Relaxed structures: In0.25Ga0.75As0.0625Sb0.9375/Al0.375Ga0.625Sb on GaSb(001)

Each layer is strained to the substrate's lattice, and an alloy is one quasirandom cell.

A superlattice of the two layers (Al9As2Ga33In6Sb46), relaxed in r2SCAN:
96
Lattice="8.6394 0 0 0 8.6394 0 0 0 37.2346" pbc="T T T"
In 0 4.324 0.795
Ga 4.323 4.322 0.769
Ga 4.41 8.636 0.906
In 8.542 8.634 0.898
Sb 2.243 -0.001 2.446
As 6.382 0.006 2.436
Sb 2.267 4.322 2.403
Sb 6.373 4.315 2.392
Ga 6.423 6.56 3.828
Ga 6.421 2.083 3.861
Ga 2.206 2.177 3.945
Ga 2.208 6.465 3.944
Sb 8.599 6.418 5.339
Sb 8.615 2.227 5.37
Sb 4.335 2.145 5.504
Sb 4.357 6.495 5.472
Ga 4.353 4.335 6.997
Ga 8.592 4.338 6.976
Ga 4.341 8.624 7.02
In 8.613 8.627 7.025
Sb 2.165 4.4 8.489
Sb 6.46 4.321 8.584
Sb 2.263 8.551 8.587
Sb 6.371 0.003 8.675
In 2.213 2.172 10.181
Ga 6.408 2.185 10.162
Ga 2.229 6.463 10.163
Ga 6.434 6.458 10.157
Sb 0.002 6.5 11.587
Sb 8.527 2.139 11.681
Sb 4.346 6.473 11.799
Sb 4.418 2.16 11.891
In 8.626 4.348 13.325
Ga 4.347 4.34 13.364
Ga 4.43 8.616 13.421
In 8.529 8.611 13.409
Sb 2.246 4.322 14.946
Sb 2.247 8.636 14.935
Sb 6.402 4.342 14.982
As 6.386 8.618 14.97
Ga 6.443 2.063 16.385
Ga 6.441 6.579 16.416
Ga 2.194 2.155 16.459
Ga 2.194 6.483 16.463
Sb 8.622 2.14 17.921
Sb 8.627 6.499 17.925
Sb 4.337 2.138 17.998
Sb 4.329 6.503 18.006
Ga 8.618 4.323 19.448
Ga 4.341 4.323 19.499
Al 0.003 8.636 19.499
Ga 4.317 8.638 19.545
Sb 2.148 4.323 20.994
Sb 6.492 4.324 21.033
Sb 2.159 8.635 21.059
Sb 6.482 8.633 21.056
Al 2.159 2.174 22.578
Al 6.482 2.165 22.589
Ga 2.16 6.461 22.568
Ga 6.481 6.47 22.579
Sb 0.003 2.162 24.13
Sb 4.318 2.174 24.133
Sb 0.003 6.476 24.111
Sb 4.318 6.466 24.115
Al 0.001 4.324 25.668
Ga 4.32 4.325 25.675
Al 0.003 8.635 25.67
Al 4.319 8.636 25.671
Sb 2.167 4.322 27.209
Sb 6.475 4.323 27.21
Sb 2.159 8.637 27.222
Sb 6.483 8.637 27.223
Ga 2.162 2.168 28.748
Ga 2.162 6.472 28.748
Ga 6.48 2.169 28.752
Ga 6.48 6.471 28.752
Sb 0.004 2.174 30.291
Sb 4.318 2.166 30.276
Sb 0.004 6.464 30.284
Sb 4.318 6.474 30.272
Ga 0.008 4.325 31.846
Ga 4.313 4.325 31.81
Al 0.002 8.633 31.824
Ga 4.322 8.636 31.787
Sb 6.457 4.325 33.349
Sb 2.193 8.636 33.341
Sb 6.45 8.634 33.34
Sb 2.185 4.326 33.389
Al 2.209 2.134 34.921
Al 6.437 2.155 34.89
Ga 2.209 6.508 34.909
Ga 6.437 6.483 34.879
Sb 8.629 2.129 36.349
Sb 8.627 6.508 36.336
Sb 4.339 2.128 36.53
Sb 4.341 6.51 36.512
